Relaxed structures: Fm-3m GdSb(100) on Pm-3m RuAl(100)

4 cells of GdSb(100) on 9 of RuAl(100), with [01-1] along [010]; the film is strained by +1.5% and +1.5% in the plane and −0.2% along its normal. The learned potential PET-MAD placed the film on the substrate, for up to three pairs of terminations. DFT then relaxed up to 6 Å on each side of the interface, with the rest of the substrate held and the rest of the film rigid, and the same atoms of each slab alone.

The interface (36 Al, 16 Gd, 36 Ru and 16 Sb atoms), relaxed in r2SCAN+rVV10:
104
Lattice="8.9359 0 0 0 8.9359 0 0 0 35.84" pbc="T T F"
Al 1.49 1.49 7.05
Al 4.469 1.49 7.05
Al 7.448 1.49 7.05
Al 1.49 4.469 7.05
Al 4.469 4.469 7.05
Al 7.448 4.469 7.05
Al 1.49 7.448 7.05
Al 4.469 7.448 7.05
Al 7.448 7.448 7.05
Ru 0.001 2.977 8.316
Ru 2.979 2.977 8.316
Ru 5.958 2.977 8.316
Ru 0.001 5.956 8.316
Ru 2.979 5.956 8.316
Ru 5.958 5.956 8.316
Ru 0.001 8.934 8.316
Ru 2.979 8.934 8.316
Ru 5.958 8.934 8.316
Al 1.49 1.489 9.873
Al 4.469 1.489 9.873
Al 7.448 1.489 9.873
Al 1.49 4.468 9.873
Al 4.469 4.468 9.873
Al 7.448 4.468 9.873
Al 1.49 7.446 9.873
Al 4.469 7.446 9.873
Al 7.448 7.446 9.873
Ru 0 0 11.322
Ru 2.979 0 11.322
Ru 5.958 0 11.322
Ru 0 2.978 11.322
Ru 2.979 2.978 11.322
Ru 5.958 2.978 11.322
Ru 0 5.957 11.322
Ru 2.979 5.957 11.322
Ru 5.958 5.957 11.322
Al 1.51 1.487 12.823
Al 4.448 1.487 12.823
Al 7.447 1.478 12.805
Al 1.52 4.465 12.81
Al 4.438 4.465 12.809
Al 7.447 4.463 12.797
Al 1.511 7.457 12.823
Al 4.447 7.457 12.823
Al 7.447 7.468 12.8
Ru 0.025 0.008 14.303
Ru 5.932 0.008 14.303
Ru 0.008 2.987 14.267
Ru 5.949 2.987 14.267
Ru 0.005 5.952 14.252
Ru 2.979 5.972 14.343
Ru 5.952 5.953 14.251
Ru 2.98 0.008 14.359
Ru 2.979 2.968 14.36
Al 7.445 7.394 15.612
Al 7.445 1.554 15.654
Al 1.335 4.487 15.726
Al 4.621 4.488 15.724
Al 7.447 4.462 15.848
Al 1.508 7.487 15.84
Al 4.451 7.489 15.844
Al 1.498 1.447 15.859
Al 4.461 1.445 15.862
Ru 2.979 3.258 17.163
Ru 2.977 5.731 17.194
Ru 5.975 6.085 17.237
Ru 8.918 6.09 17.238
Ru 0.012 2.876 17.264
Ru 5.945 2.88 17.26
Ru 6.218 8.907 17.299
Ru 8.682 8.905 17.289
Ru 2.975 0 17.486
Sb 7.44 2.123 19.278
Gd 5.063 4.534 19.349
Sb 7.439 6.927 19.276
Gd 0.883 4.537 19.351
Sb 2.968 2.143 19.463
Sb 2.972 6.911 19.481
Gd 0.795 0.067 19.739
Gd 5.144 0.07 19.739
Gd 2.97 2.339 22.627
Gd 7.439 2.325 22.604
Sb 0.727 4.547 22.58
Sb 5.215 4.547 22.58
Gd 2.97 6.758 22.627
Gd 7.438 6.772 22.599
Sb 0.73 0.082 22.735
Sb 5.212 0.082 22.735
Sb 2.97 2.319 25.7
Sb 7.438 2.319 25.7
Sb 2.97 6.787 25.7
Sb 7.438 6.787 25.7
Gd 0.739 0.085 25.774
Gd 5.207 0.085 25.774
Gd 0.739 4.553 25.774
Gd 5.207 4.553 25.774
Gd 2.966 2.32 28.676
Gd 7.434 2.32 28.676
Gd 2.966 6.788 28.676
Gd 7.434 6.788 28.676
Sb 0.733 0.085 28.907
Sb 5.201 0.085 28.907
Sb 0.733 4.553 28.907
Sb 5.201 4.553 28.907

The strained slab of Fm-3m GdSb(100) alone (16 Gd and 16 Sb atoms), relaxed in r2SCAN+rVV10:
32
Lattice="8.9359 0 0 0 8.9359 0 0 0 23.04" pbc="T T F"
Sb 2.972 2.396 6.759
Sb 7.44 2.396 6.759
Sb 2.972 6.864 6.759
Sb 7.44 6.864 6.759
Gd 0.738 0.162 6.974
Gd 5.206 0.162 6.974
Gd 0.738 4.63 6.974
Gd 5.206 4.63 6.974
Gd 2.973 2.396 9.912
Gd 7.441 2.396 9.912
Gd 2.973 6.864 9.912
Gd 7.441 6.864 9.912
Sb 0.739 0.162 9.994
Sb 5.207 0.162 9.994
Sb 0.739 4.63 9.994
Sb 5.207 4.63 9.994
Sb 2.974 2.394 13.022
Sb 7.442 2.394 13.022
Sb 2.974 6.862 13.022
Sb 7.442 6.862 13.022
Gd 0.743 0.161 13.096
Gd 5.211 0.161 13.096
Gd 0.743 4.629 13.096
Gd 5.211 4.629 13.096
Gd 2.97 2.395 15.998
Gd 7.438 2.395 15.998
Gd 2.97 6.863 15.998
Gd 7.438 6.863 15.998
Sb 0.737 0.16 16.228
Sb 5.205 0.16 16.228
Sb 0.737 4.628 16.228
Sb 5.205 4.628 16.228
